Relaxed structures from a DFT study of these cases:
- an O vacancy with 2 N in place of 2 O beside it near the interface of amorphous HfO2 on amorphous In2O3
- an O vacancy near the interface of amorphous HfO2 on amorphous In2O3

They can include metastable forms and reference structures, such as a clean host or a free molecule. Learned potentials proposed many of the starting structures, and made any amorphous part.

A periodic cell (Hf40In52N2O155, charge -1, net moment 1 μB), relaxed in r2SCAN:
249
Lattice="11 0 0 0 11 0 0 0 26.2338" pbc="T T T"
Hf 7.722 8.141 0.213
O 5.845 9.486 0.23
Hf 5.501 5.547 0.289
O 9.529 7.174 0.283
O 10.97 4.575 0.388
O 1.07 0.856 0.532
O 3.823 6.515 0.535
In 9.841 0.231 0.633
O 7.74 0.85 0.72
In 1.758 5.725 0.687
O 2.708 3.703 0.977
O 2.802 9.712 1.088
In 5.733 0.371 1.367
In 0.753 2.912 1.369
In 4.324 8.337 1.452
O 3.784 1.303 1.572
O 6.439 7.239 1.621
O 8.662 9.358 1.653
O 9.888 2.007 1.859
In 10.708 8.373 1.909
In 7.923 2.919 2.02
O 5.552 4.66 2.062
O 1.511 7.343 2.117
In 2.122 0.185 2.425
O 6.1 2.06 2.596
In 4.182 3.115 2.67
O 1.003 4.839 2.852
O 8.23 4.798 2.967
O 0.18 10.248 3.043
O 5.609 10.194 3.184
O 1.36 2.003 3.252
In 7.476 9.226 3.323
In 6.46 5.98 3.433
O 4.247 7.533 3.426
In 10.121 5.39 3.587
O 10.001 7.508 3.74
In 2.346 6.514 3.828
In 10.27 1.481 3.888
O 8.232 2.066 4.075
O 3.488 4.557 4.154
O 2.682 10.596 4.448
In 6.331 0.997 4.547
O 7.129 7.62 4.488
O 4.353 2.044 4.616
In 1.556 3.667 4.619
O 10.412 3.485 4.716
In 4.23 9.087 4.874
O 7.889 10.487 4.914
In 0.789 9.666 5.029
O 2.223 8.116 5.334
O 6.395 5.044 5.397
In 8.283 3.628 5.519
O 1.263 5.645 5.557
In 8.922 7.579 5.642
O 10.695 0.528 5.664
O 9.206 5.547 5.66
In 4.77 3.754 5.804
In 3.195 0.926 6.079
O 5.09 10.722 6.138
O 6.67 2.427 6.212
O 1.828 2.613 6.382
O 10.351 8.945 6.465
In 8.975 10.627 6.649
O 4.603 7.942 6.673
In 10.744 5.009 6.997
In 2.609 6.783 7.031
In 6.001 6.357 7.142
O 4.156 5.229 7.231
O 7.538 7.921 7.19
O 9.619 3.176 7.415
In 0.33 1.659 7.497
O 4.185 2.374 7.478
O 1.883 10.954 7.504
In 5.997 1.416 7.879
In 5.734 9.367 7.879
O 1.541 5.075 8.132
O 7.405 10.817 8.081
O 10.073 6.514 8.321
O 10.123 0.175 8.364
In 0.349 9.295 8.486
In 2.985 3.702 8.561
O 7.259 5.207 8.617
O 1.743 7.73 8.694
O 4.737 10.982 9.012
In 8.231 7.21 9.087
O 5.919 7.729 9.189
O 1.504 2.251 9.328
In 8.676 3.546 9.339
In 2.693 0.453 9.483
O 6.593 2.465 9.608
O 9.536 8.908 9.648
In 0.665 6.075 9.744
O 10.428 4.391 10.032
In 8.669 10.871 9.986
O 4.002 4.422 10.19
In 6.014 4.549 10.228
O 1.325 10.102 10.21
O 9.319 1.863 10.631
In 5.597 0.895 10.87
O 6.742 10.104 10.896
In 0.351 2.892 11.103
O 7.93 7.327 11.204
O 3.603 1.191 11.273
O 7.831 4.325 11.334
In 5.675 8.117 11.254
O 1.674 4.864 11.535
O 0.451 7.275 11.456
In 2.071 8.711 11.5
In 9.672 8.295 11.748
O 5.749 5.982 11.758
In 3.668 5.564 12.083
O 9.155 10.283 12.075
N 3.717 7.794 12.264
O 6.756 1.305 12.506
In 8.339 2.663 12.46
O 0.993 1.71 12.757
In 7.678 5.918 12.773
O 10.238 3.762 12.927
In 3.054 2.304 12.99
In 0.272 5.575 12.969
O 4.532 3.708 13.063
O 1.018 9.631 13.084
In 7.269 10.388 13.161
O 6.016 8.779 13.287
O 9.578 6.929 13.453
In 10.441 10.86 13.585
O 9.313 1.569 14.015
O 7.273 3.48 14.229
O 1.673 3.942 14.218
O 4.08 5.922 14.3
O 3.705 1.016 14.474
Hf 0.191 2.665 14.59
O 6.728 6.016 14.612
In 2.279 10.377 14.574
Hf 4.729 7.97 14.672
O 9.065 9.37 14.66
Hf 5.426 4.233 14.818
O 0.787 6.338 14.848
O 6.983 0.279 15.136
O 0.598 0.583 15.198
Hf 10.419 7.851 15.339
Hf 7.981 2.145 15.631
Hf 2.492 5.428 15.569
O 1.153 8.787 15.619
O 9.708 3.572 15.691
N 3.872 9.603 15.703
O 6.321 8.348 15.838
O 3.637 3.746 15.951
Hf 4.917 0.486 16.084
O 5.953 2.518 16.252
O 9.225 6.413 16.327
O 3.418 7.074 16.382
Hf 7.169 6.735 16.545
Hf 8.134 9.993 16.511
O 9.204 0.736 16.585
O 0.933 2.49 16.625
O 5.743 5.247 16.75
O 10.034 9.183 16.971
Hf 2.387 8.56 17.19
Hf 9.414 4.617 17.347
Hf 0.167 0.767 17.375
O 1.848 4.986 17.423
O 6.244 10.603 17.431
O 8.081 3.103 17.535
O 3.668 1.02 17.551
Hf 2.639 3.041 17.655
O 7.833 8.284 17.8
O 1.467 10.336 17.921
Hf 6.279 3.865 18.03
O 0.75 7.414 18.046
O 7.689 5.501 18.305
O 4.468 3.264 18.587
O 10.68 4.408 18.797
O 8.505 10.341 18.789
O 1.56 1.618 18.946
Hf 10.084 8.527 18.899
O 10.133 1.528 19.025
O 3.232 8.968 19.09
Hf 6.61 9.604 19.099
Hf 2.957 0.069 19.346
Hf 1.296 5.794 19.323
O 5.863 7.763 19.366
O 2.188 3.829 19.647
O 3.224 6.18 19.639
O 9.086 7.137 19.914
O 4.986 10.635 19.912
Hf 0.297 2.884 20.127
O 6.139 4.421 20.109
Hf 7.16 6.35 20.24
O 10.524 9.891 20.296
Hf 8.984 0.548 20.397
Hf 4.125 3.603 20.538
Hf 4.055 7.653 20.497
O 7.233 1.75 20.574
O 0.51 7.444 20.559
O 3.7 1.629 20.795
O 7.221 10.181 21.039
O 0.341 4.894 21.166
O 1.98 10.676 21.196
O 9.627 2.438 21.325
O 8.468 5.077 21.297
Hf 5.661 0.708 21.525
O 5.497 6.643 21.537
Hf 7.475 3.433 21.823
Hf 9.937 6.484 21.826
Hf 0.89 9.056 21.756
O 1.136 2.425 21.981
O 3.24 4.671 21.984
O 7.832 7.539 21.992
O 2.804 8.01 22.047
O 5.408 2.784 22.161
O 9.336 0.089 22.366
O 10.037 8.481 22.637
O 4.289 10.865 22.716
Hf 2.528 1.024 22.797
Hf 8.072 9.518 22.866
Hf 1.359 4.416 23.001
O 6.49 4.745 23.183
O 0.683 6.437 23.17
Hf 10.271 1.734 23.265
Hf 6.53 6.766 23.395
O 6.812 0.275 23.494
O 8.255 2.738 23.499
Hf 4.471 4.363 23.617
O 6.186 8.792 23.633
O 0.856 0.531 23.781
O 3.026 2.784 23.806
O 1.177 8.982 23.836
O 9.235 6.243 23.891
O 10.795 3.607 23.982
O 4.618 6.392 24.046
Hf 2.645 7.264 24.036
O 2.533 5.194 24.471
Hf 5.056 10.27 24.537
Hf 10.482 7.841 24.695
O 3.173 0.416 24.846
O 8.596 8.984 24.788
O 3.537 8.894 24.904
O 9.399 1.074 25
Hf 7.467 1.725 25.086
In 9.411 4.679 25.277
O 6.932 6.525 25.434
O 5.506 1.126 25.548
O 4.985 3.884 25.523
Hf 1.802 10.094 25.533
O 1.268 7.298 25.605
In 3.551 2.242 25.866
O 7.875 3.536 26.145
O 10.901 9.494 26.229

A periodic cell (Hf40In52N2O155, charge -2), relaxed in r2SCAN:
249
Lattice="11 0 0 0 11 0 0 0 26.2338" pbc="T T T"
Hf 7.722 8.134 0.215
O 5.852 9.478 0.211
Hf 5.502 5.546 0.295
O 9.532 7.162 0.27
O 10.985 4.571 0.366
O 1.069 0.852 0.526
O 3.827 6.519 0.527
In 9.849 0.228 0.641
O 7.745 0.827 0.707
In 1.764 5.725 0.695
O 2.712 3.699 0.973
O 2.807 9.708 1.079
In 5.738 0.362 1.363
In 0.751 2.915 1.372
In 4.332 8.338 1.472
O 3.786 1.297 1.567
O 6.428 7.23 1.606
O 8.663 9.338 1.651
O 9.878 2.013 1.859
In 10.712 8.364 1.908
In 7.918 2.945 2.025
O 5.559 4.651 2.06
O 1.525 7.344 2.116
In 2.122 0.182 2.424
O 6.106 2.051 2.584
In 4.186 3.108 2.671
O 0.997 4.835 2.841
O 8.241 4.848 2.897
O 0.174 10.248 3.014
O 1.353 2 3.246
O 5.595 10.168 3.161
In 7.481 9.241 3.332
In 6.46 5.984 3.437
O 4.259 7.515 3.438
In 10.117 5.394 3.593
In 2.348 6.511 3.834
O 10.038 7.518 3.759
In 10.255 1.499 3.895
O 8.22 2.117 4.081
O 3.49 4.55 4.148
O 2.672 10.594 4.445
O 7.151 7.623 4.482
In 6.328 1.012 4.555
O 4.358 2.038 4.615
In 1.56 3.664 4.614
O 10.418 3.494 4.727
In 4.225 9.083 4.881
O 7.891 10.528 4.897
In 0.77 9.656 5.004
O 2.22 8.119 5.333
O 6.397 5.037 5.394
In 8.276 3.628 5.57
O 1.271 5.643 5.555
O 10.693 0.532 5.659
O 9.198 5.547 5.653
In 8.932 7.581 5.659
In 4.768 3.747 5.81
In 3.192 0.917 6.085
O 5.08 10.711 6.145
O 6.664 2.42 6.24
O 1.836 2.612 6.377
O 10.35 8.962 6.47
O 4.595 7.932 6.685
In 8.966 10.635 6.65
In 10.75 5.011 6.984
In 2.613 6.799 7.037
In 6.002 6.349 7.148
O 4.154 5.223 7.234
O 7.527 7.924 7.192
O 9.622 3.181 7.424
In 0.333 1.666 7.494
O 4.18 2.364 7.494
O 1.88 10.966 7.535
In 5.991 1.413 7.915
In 5.724 9.358 7.895
O 1.541 5.096 8.137
O 7.398 10.808 8.095
O 10.07 6.542 8.278
O 10.113 0.194 8.369
In 0.364 9.338 8.481
In 2.995 3.724 8.559
O 7.266 5.2 8.621
O 1.754 7.764 8.713
In 8.231 7.216 9.088
O 4.737 10.972 9.053
O 5.929 7.722 9.212
O 1.508 2.283 9.332
In 8.672 3.531 9.345
In 2.697 0.486 9.507
O 6.6 2.45 9.649
In 0.643 6.122 9.714
O 9.553 8.909 9.657
O 10.394 4.453 10.03
In 8.658 10.863 9.986
O 4.011 4.443 10.194
In 6.024 4.55 10.237
O 1.306 10.146 10.244
O 9.356 1.853 10.661
In 5.608 0.86 10.919
O 6.767 10.074 10.933
In 0.372 2.981 11.074
O 7.952 7.321 11.215
O 3.611 1.203 11.309
O 7.84 4.316 11.341
In 5.697 8.116 11.285
O 1.679 4.846 11.54
O 0.481 7.275 11.457
In 2.106 8.71 11.456
In 9.698 8.286 11.747
O 5.772 5.979 11.782
In 3.681 5.568 12.076
O 9.181 10.262 12.1
N 3.723 7.781 12.255
O 6.792 1.253 12.54
In 8.335 2.654 12.46
O 0.989 1.738 12.703
In 7.709 5.905 12.775
O 10.246 3.78 12.936
In 3.068 2.325 13.018
In 0.287 5.589 12.963
O 4.555 3.718 13.069
O 1.063 9.615 13.07
In 10.666 0.105 13.208
In 7.335 10.343 13.235
O 5.992 8.795 13.34
O 9.606 6.936 13.453
O 9.331 1.563 14
O 7.271 3.477 14.219
O 1.698 3.898 14.212
O 4.091 5.921 14.314
O 3.691 1.02 14.492
Hf 0.169 2.686 14.617
O 6.795 5.999 14.628
In 2.251 10.374 14.615
Hf 4.682 7.98 14.694
O 8.883 9.232 14.744
Hf 5.436 4.246 14.824
O 0.781 6.322 14.852
O 0.566 0.591 15.127
O 6.972 0.301 15.167
Hf 10.389 7.875 15.328
Hf 7.974 2.156 15.623
Hf 2.485 5.42 15.57
O 1.145 8.765 15.615
O 9.703 3.598 15.693
N 3.841 9.614 15.734
O 6.188 8.291 15.938
O 3.639 3.745 15.958
Hf 4.911 0.483 16.087
O 5.954 2.537 16.256
O 9.266 6.438 16.359
O 3.385 7.064 16.383
Hf 7.175 6.741 16.535
Hf 8.148 10.025 16.52
O 9.194 0.776 16.587
O 0.919 2.464 16.629
O 5.74 5.261 16.75
O 10.095 9.318 16.986
Hf 2.365 8.549 17.202
Hf 0.146 0.725 17.351
Hf 9.416 4.633 17.358
O 1.826 4.974 17.418
O 6.226 10.588 17.435
O 8.079 3.117 17.53
O 3.685 1.037 17.565
Hf 2.633 3.031 17.654
O 7.899 8.3 17.78
O 1.511 10.351 17.892
Hf 6.275 3.874 18.022
O 0.726 7.417 18.056
O 7.687 5.51 18.3
O 4.461 3.283 18.583
O 10.674 4.396 18.806
O 8.482 10.362 18.798
O 1.564 1.608 18.948
Hf 10.055 8.531 18.871
O 10.145 1.502 19.021
O 3.226 8.961 19.095
Hf 6.605 9.598 19.096
Hf 2.961 0.066 19.341
Hf 1.287 5.787 19.328
O 5.877 7.749 19.344
O 2.186 3.824 19.644
O 3.216 6.182 19.629
O 9.081 7.132 19.911
O 4.987 10.618 19.919
Hf 0.302 2.866 20.121
O 6.144 4.412 20.109
Hf 7.163 6.342 20.242
O 10.521 9.874 20.278
Hf 8.984 0.545 20.399
Hf 4.128 3.593 20.537
Hf 4.058 7.647 20.489
O 7.233 1.742 20.574
O 0.512 7.423 20.57
O 3.707 1.622 20.788
O 7.218 10.172 21.042
O 0.345 4.884 21.165
O 1.976 10.671 21.191
O 9.63 2.429 21.318
O 8.475 5.065 21.291
Hf 5.666 0.697 21.53
O 5.5 6.644 21.528
Hf 0.889 9.046 21.745
Hf 7.475 3.426 21.82
Hf 9.938 6.477 21.823
O 1.139 2.417 21.977
O 3.243 4.664 21.976
O 7.834 7.529 21.992
O 2.807 8.003 22.036
O 5.409 2.776 22.162
O 9.342 0.078 22.363
O 10.038 8.475 22.631
O 4.287 10.859 22.714
Hf 2.528 1.015 22.796
Hf 8.073 9.511 22.863
Hf 1.36 4.407 22.998
O 6.49 4.744 23.17
O 0.683 6.428 23.171
Hf 10.27 1.728 23.265
Hf 6.531 6.763 23.396
O 6.812 0.267 23.489
O 8.253 2.722 23.491
Hf 4.472 4.36 23.615
O 6.182 8.788 23.619
O 0.856 0.527 23.779
O 3.026 2.779 23.8
O 1.179 8.977 23.825
O 9.235 6.237 23.883
O 10.79 3.604 23.971
O 4.617 6.392 24.03
Hf 2.645 7.259 24.03
O 2.539 5.189 24.461
Hf 5.057 10.262 24.538
Hf 10.484 7.836 24.692
O 3.173 0.411 24.842
O 8.59 8.97 24.781
O 3.536 8.891 24.89
O 9.407 1.069 24.999
Hf 7.471 1.716 25.09
In 9.413 4.684 25.28
O 6.934 6.514 25.427
O 5.507 1.122 25.542
O 4.987 3.884 25.517
Hf 1.802 10.087 25.532
O 1.273 7.295 25.601
In 3.552 2.238 25.865
O 7.878 3.526 26.134
O 10.899 9.487 26.216

A periodic cell (Hf40In52N2O155, charge +3, net moment 1 μB), relaxed in r2SCAN:
249
Lattice="11 0 0 0 11 0 0 0 26.2338" pbc="T T T"
O 10.852 9.544 0.081
Hf 5.263 5.521 0.215
O 5.804 9.556 0.245
O 10.935 4.593 0.426
O 9.509 7.272 0.395
Hf 7.742 8.257 0.389
O 1.056 0.861 0.536
In 9.783 0.303 0.559
O 7.704 0.886 0.619
O 3.693 6.633 0.586
O 2.72 3.782 0.942
In 1.634 5.824 0.904
O 2.819 9.72 1.223
In 5.705 0.426 1.344
In 0.774 2.921 1.354
O 3.744 1.354 1.546
In 4.393 8.392 1.552
O 9.901 2.021 1.814
O 8.651 9.519 1.768
O 6.492 7.589 1.935
In 7.941 2.932 1.977
O 5.466 4.78 2.024
In 10.639 8.525 2.057
O 1.393 7.453 2.293
In 2.14 0.234 2.504
O 6.083 2.136 2.533
In 4.153 3.167 2.664
O 1.021 4.907 2.892
O 8.191 4.777 3.005
O 0.203 10.335 3.22
O 5.563 10.252 3.188
O 1.374 2.055 3.266
In 6.461 5.996 3.426
In 7.362 9.136 3.386
O 4.169 7.555 3.491
In 10.093 5.384 3.554
O 9.775 7.467 3.684
In 10.27 1.411 3.844
In 2.303 6.58 3.944
O 8.25 2.016 3.996
O 3.463 4.574 4.205
In 6.355 1.007 4.457
O 2.72 10.62 4.478
O 4.351 2.063 4.571
O 10.397 3.475 4.63
In 1.53 3.687 4.67
O 6.992 7.581 4.681
In 4.226 9.12 4.885
O 7.871 10.446 4.918
O 6.418 5.005 5.345
In 0.885 9.795 5.253
In 8.338 3.6 5.461
O 2.206 8.146 5.52
In 8.917 7.558 5.611
O 10.64 0.578 5.727
O 1.299 5.637 5.668
In 4.792 3.766 5.788
O 9.257 5.532 5.759
In 3.219 0.998 6.045
O 6.697 2.432 6.106
O 5.138 10.75 6.101
O 1.767 2.71 6.522
O 10.347 8.905 6.472
O 4.619 7.923 6.622
In 8.96 10.597 6.642
In 6.087 6.4 6.946
In 10.774 5.006 7.11
In 2.739 6.728 7.091
O 7.632 7.948 7.228
O 4.264 5.207 7.342
O 4.206 2.381 7.402
O 9.626 3.135 7.405
O 1.917 10.946 7.361
In 0.28 1.57 7.55
In 6.005 1.347 7.689
In 5.784 9.372 7.761
O 7.438 10.807 8.078
O 1.59 5.201 8.263
O 10.248 6.725 8.419
O 10.171 10.959 8.435
In 2.847 3.564 8.47
O 7.258 5.207 8.518
In 0.003 8.895 8.549
O 4.756 10.955 8.864
O 5.838 7.731 9.026
In 8.188 7.119 9.083
O 1.922 7.662 9.151
In 8.55 3.418 9.296
In 2.694 0.243 9.353
O 1.458 2.068 9.371
O 6.564 2.446 9.389
O 10.332 4.27 9.901
In 5.793 4.551 9.912
O 9.368 8.796 9.885
In 0.577 5.945 9.963
O 1.427 9.678 10.034
In 8.675 10.794 10.028
N 2.464 8.621 10.067
O 3.897 3.848 10.258
In 5.619 0.921 10.636
O 9.251 1.756 10.639
O 6.756 10.128 10.84
In 5.726 8.166 10.997
In 0.317 2.821 11.102
O 7.602 7.168 11.121
O 3.637 0.738 11.188
O 7.474 4.16 11.226
O 5.205 6.087 11.35
O 1.476 4.826 11.554
O 0.164 7.175 11.661
In 3.469 5.174 12.03
In 9.283 8.062 11.976
In 1.95 8.126 12.212
O 6.544 1.365 12.435
In 8.272 2.585 12.441
O 8.986 10.083 12.357
In 7.189 5.651 12.666
O 1.22 1.853 12.813
In 3.289 1.97 12.765
O 10.166 3.551 12.794
O 5.483 8.886 12.957
In 10.84 5.459 13.123
In 6.965 10.437 13.082
O 4.331 3.681 13.183
O 8.981 6.454 13.268
O 1.249 9.695 13.276
O 3.1 6.871 13.494
In 10.381 10.587 13.83
O 9.4 1.469 13.997
O 7.291 3.524 14.181
O 5.733 5.916 14.15
O 3.942 0.949 14.429
O 1.302 4.315 14.397
Hf 0.262 2.606 14.588
Hf 4.899 7.816 14.633
O 0.387 6.706 14.656
In 2.448 10.469 14.781
Hf 5.371 4.042 14.927
O 9.41 9.165 15.031
O 7.125 0.186 15.082
O 0.679 0.447 15.254
Hf 2.139 5.901 15.495
Hf 8.113 2.158 15.594
O 6.602 8.175 15.579
O 9.748 3.48 15.671
N 4.052 9.522 15.702
O 3.547 4.094 15.861
Hf 5.113 0.46 16.079
O 8.995 6.109 16.108
Hf 10.401 7.722 16.13
O 6.015 2.417 16.206
O 3.874 6.888 16.175
O 1.462 7.83 16.406
O 1.071 2.41 16.549
O 9.309 0.781 16.588
O 6.059 5.081 16.642
Hf 8.298 10.063 16.618
Hf 7.211 6.827 16.89
O 1.638 5.152 17.279
Hf 3.089 8.478 17.275
Hf 0.349 0.582 17.433
O 3.791 1.139 17.368
Hf 9.431 4.591 17.354
O 8.633 8.192 17.395
O 10.516 9.655 17.364
O 6.328 10.403 17.376
O 8.122 3.024 17.526
Hf 2.624 3.295 17.475
O 1.976 10.242 17.788
Hf 6.393 3.838 18.115
O 10.694 6.861 18.1
O 4.465 3.323 18.51
O 7.815 5.385 18.466
O 6.399 7.599 18.608
O 10.702 4.24 18.794
O 1.671 1.621 18.919
O 4.173 9.263 18.878
O 8.322 10.2 18.877
O 10.229 1.404 19.011
O 2.688 7.102 19.116
Hf 9.984 8.63 19.111
Hf 3.2 0.251 19.16
Hf 6.299 9.595 19.229
Hf 1.029 5.894 19.273
O 2.217 4.041 19.508
O 5.199 0.245 19.768
Hf 0.352 2.84 20.046
O 5.991 4.57 20.117
O 8.743 7.478 20.088
Hf 8.92 0.586 20.346
Hf 6.978 6.515 20.318
Hf 4.06 3.626 20.462
O 10.489 10.107 20.45
O 7.24 1.915 20.563
O 0.3 7.641 20.569
Hf 3.495 8.184 20.572
O 2.394 10.017 20.743
O 3.552 1.699 20.894
O 5.357 7.693 20.896
O 0.305 5.078 21.119
O 7.061 10.216 21.102
O 9.674 2.468 21.243
O 8.469 5.192 21.214
Hf 5.716 0.856 21.604
Hf 7.436 3.599 21.757
O 3.252 4.84 21.83
O 1.184 2.625 21.942
Hf 9.784 6.633 21.867
Hf 0.768 9.33 21.942
O 5.391 2.891 22.18
O 7.694 7.557 22.168
O 9.097 0.222 22.348
O 2.49 7.875 22.258
Hf 2.595 1.186 22.733
O 9.92 8.591 22.74
O 4.264 10.921 22.686
O 0.775 0.306 22.829
O 6.312 5.138 22.77
Hf 1.253 4.559 22.91
Hf 7.962 9.585 22.904
Hf 10.24 1.77 23.102
O 0.354 6.428 23.349
O 8.165 2.895 23.445
O 6.751 0.327 23.526
Hf 4.41 4.508 23.501
O 6.108 8.822 23.714
O 3.024 2.854 23.769
Hf 6.698 6.844 23.765
O 10.786 3.604 23.933
O 8.919 6.272 24.005
O 1.076 9.035 24.031
O 4.692 6.446 24.227
Hf 2.596 7.327 24.219
O 2.54 5.275 24.304
Hf 4.994 10.297 24.542
O 2.906 0.473 24.765
Hf 10.396 7.869 24.797
O 9.413 1.141 24.883
O 8.467 8.978 24.855
Hf 7.428 1.776 25.029
O 3.514 8.961 25.002
In 9.428 4.633 25.247
O 4.992 3.888 25.368
O 5.41 1.161 25.51
O 1.205 7.302 25.72
Hf 1.805 10.066 25.746
In 3.525 2.276 25.822
O 6.859 6.553 25.783
O 7.875 3.532 26.118

A periodic cell (Hf40In52N2O155, charge +3, net moment 1 μB), relaxed in r2SCAN:
249
Lattice="11 0 0 0 11 0 0 0 26.2338" pbc="T T T"
O 7.722 3.643 0.01
O 10.757 9.32 0.169
O 9.283 6.944 0.274
Hf 7.608 8.088 0.276
O 5.735 9.447 0.276
Hf 5.561 5.331 0.358
O 3.816 6.277 0.441
In 9.582 0.068 0.53
O 0.922 0.65 0.451
O 7.574 0.904 0.682
O 2.48 3.458 0.693
In 1.788 5.522 0.842
O 10.78 4.49 0.979
In 4.251 8.191 1.202
O 2.589 9.478 1.249
In 0.641 2.582 1.263
In 5.681 0.296 1.468
O 3.707 1.193 1.569
O 6.403 7.047 1.617
O 8.543 9.33 1.689
O 9.79 1.725 1.851
In 7.876 2.814 2.066
In 10.588 8.445 2.131
O 5.42 4.546 2.18
O 0.785 6.766 2.385
In 2.128 0.05 2.537
In 3.906 3.1 2.591
O 5.987 1.992 2.763
O 2.375 4.696 2.949
O 8.286 4.734 2.955
In 10.283 5.351 3.135
O 1.332 1.893 3.188
O 3.868 7.695 3.177
O 0.352 10.041 3.341
O 5.837 10.143 3.279
In 6.573 5.893 3.394
In 7.667 8.937 3.581
O 9.344 7.509 3.696
In 10.322 1.39 3.907
In 2.276 6.639 4.029
O 8.335 2.074 4.095
O 10.552 3.549 4.311
In 6.595 0.89 4.507
O 2.976 10.599 4.461
O 6.428 7.627 4.569
O 3.632 2.693 4.666
In 1.642 3.76 4.739
In 4.518 8.981 4.688
O 8.146 10.456 4.867
O 0.475 5.935 5.038
O 6.561 5.034 5.306
In 1.186 9.86 5.42
In 8.38 3.637 5.504
O 3.211 5.329 5.518
O 2.407 8.111 5.627
O 10.712 0.501 5.721
In 9.88 7.209 5.739
In 3.41 1.027 5.977
O 6.522 2.528 5.959
In 4.829 4.014 5.954
O 5.29 10.976 6.057
O 9.153 5.376 6.341
O 4.865 8.121 6.622
O 10.75 8.907 6.602
In 6.533 6.667 6.698
In 9.023 10.255 6.69
O 1.292 3.165 6.77
O 8.209 8.021 6.931
In 3.237 6.74 7.162
O 2.001 0.129 7.268
In 10.861 4.725 7.338
O 4.096 2.515 7.376
O 9.421 2.87 7.39
In 0.177 1.529 7.539
In 6.033 1.495 7.642
O 4.943 5.409 7.656
In 5.744 9.578 7.822
O 7.448 10.89 8.009
O 1.812 5.415 8.141
O 10.154 10.932 8.431
O 10.538 6.902 8.53
In 2.718 3.553 8.567
O 7.551 5.317 8.584
In 0.12 9 8.739
O 4.698 0.109 8.828
O 6.332 7.929 8.882
In 8.413 7.215 9.016
O 6.519 2.568 9.328
In 8.547 3.509 9.3
O 3.433 7.65 9.298
In 2.637 0.236 9.409
O 1.409 2.025 9.394
O 10.553 4.261 9.533
In 5.766 4.797 9.629
O 9.393 8.908 9.945
In 0.809 5.983 9.98
In 8.635 10.871 10.008
O 1.516 9.654 10.086
O 3.922 3.969 10.203
N 2.708 7.178 10.284
In 5.576 1.113 10.62
O 9.249 1.831 10.61
O 6.693 10.267 10.77
In 5.871 8.21 10.886
In 0.296 2.843 11.088
O 7.712 7.22 11.085
O 3.612 0.89 11.19
O 7.486 4.193 11.17
O 5.315 6.175 11.254
O 1.472 4.721 11.564
O 0.215 7.214 11.675
In 3.488 5.364 11.919
In 1.972 8.404 11.929
In 9.335 8.108 12.015
O 6.533 1.437 12.417
In 8.245 2.664 12.432
O 8.933 10.133 12.365
In 7.194 5.716 12.567
O 10.137 3.627 12.707
O 1.164 1.865 12.832
In 3.219 2.132 12.77
O 5.511 8.905 12.878
In 6.914 10.5 13.049
O 4.28 3.833 13.138
In 10.879 5.515 13.1
O 1.202 9.741 13.24
O 8.994 6.471 13.263
O 3.077 6.947 13.479
In 10.344 10.655 13.818
O 9.379 1.547 13.99
O 5.748 5.984 14.097
O 7.25 3.554 14.181
O 3.902 1.038 14.392
O 1.277 4.343 14.397
Hf 0.224 2.655 14.6
Hf 4.834 7.853 14.553
O 0.332 6.691 14.722
In 2.418 10.528 14.719
Hf 5.344 4.129 14.878
O 9.393 9.208 15.027
O 7.103 0.247 15.056
O 0.646 0.467 15.262
Hf 2.132 5.954 15.473
Hf 8.072 2.215 15.591
O 6.532 8.233 15.571
O 9.707 3.551 15.668
N 4.005 9.578 15.662
O 3.523 4.13 15.847
Hf 5.06 0.532 16.042
O 8.896 6.178 16.109
Hf 10.365 7.751 16.135
O 5.97 2.479 16.203
O 3.868 6.949 16.164
O 1.442 7.868 16.426
O 1.03 2.442 16.54
O 9.288 0.833 16.584
O 6.004 5.144 16.625
Hf 8.285 10.116 16.592
Hf 7.127 6.905 16.886
Hf 9.374 4.663 17.348
O 1.641 5.203 17.285
Hf 3.074 8.532 17.26
O 6.311 10.491 17.343
Hf 0.318 0.61 17.439
O 3.755 1.146 17.364
O 8.565 8.248 17.413
O 10.477 9.681 17.376
O 8.074 3.084 17.522
Hf 2.577 3.345 17.462
O 1.944 10.262 17.811
Hf 6.319 3.871 18.077
O 10.63 6.846 18.08
O 4.403 3.34 18.506
O 7.732 5.438 18.464
O 6.329 7.676 18.679
O 10.66 4.244 18.766
O 1.62 1.652 18.908
O 4.157 9.269 18.931
O 8.3 10.259 18.88
O 10.19 1.417 19.048
Hf 9.94 8.627 19.115
Hf 3.149 0.279 19.177
O 2.659 7.109 19.168
Hf 6.296 9.704 19.17
Hf 0.99 5.899 19.277
O 2.162 4.057 19.519
O 5.165 0.297 19.769
Hf 0.292 2.868 20.069
O 5.956 4.529 20.126
O 8.728 7.458 20.108
Hf 6.961 6.484 20.277
Hf 8.905 0.588 20.388
Hf 4.008 3.607 20.471
O 0.262 7.608 20.547
O 10.442 10.082 20.47
O 7.22 1.868 20.627
Hf 3.506 8.169 20.598
O 2.339 10.085 20.78
O 3.439 1.696 20.884
O 0.217 5.002 21.129
O 5.247 7.365 21.133
O 7.007 10.167 21.121
O 8.393 5.166 21.214
O 9.618 2.468 21.3
Hf 5.694 0.824 21.636
Hf 7.379 3.575 21.798
O 3.108 4.692 21.885
Hf 9.756 6.574 21.874
Hf 0.715 9.298 21.95
O 1.06 2.554 22.01
O 5.318 2.831 22.161
O 7.653 7.511 22.192
O 2.427 7.983 22.235
O 9.057 0.195 22.398
Hf 2.51 1.074 22.678
O 9.881 8.532 22.743
O 4.224 10.862 22.674
O 0.688 0.236 22.913
O 6.246 4.978 22.893
Hf 7.946 9.547 22.936
Hf 1.174 4.468 22.964
Hf 10.155 1.779 23.175
O 0.525 6.443 23.24
Hf 6.206 6.915 23.445
O 8.124 2.847 23.489
Hf 4.308 4.386 23.539
O 6.694 0.358 23.569
O 3.02 2.689 23.748
O 4.311 6.463 23.745
O 6.042 8.917 23.685
O 9.186 6.168 23.962
O 0.987 8.935 24.087
O 10.747 3.574 24.153
Hf 2.418 7.193 24.15
O 2.424 5.1 24.416
Hf 4.864 10.279 24.558
O 2.872 0.306 24.753
Hf 10.329 7.747 24.792
O 8.485 8.998 24.892
O 9.286 1.111 24.96
Hf 7.332 1.781 25.051
O 3.448 8.797 25.09
O 4.979 3.833 25.4
O 6.655 6.586 25.376
In 9.396 4.755 25.523
O 5.349 1.062 25.574
Hf 1.69 9.948 25.744
In 3.506 2.114 25.763
O 1.109 7.064 25.78
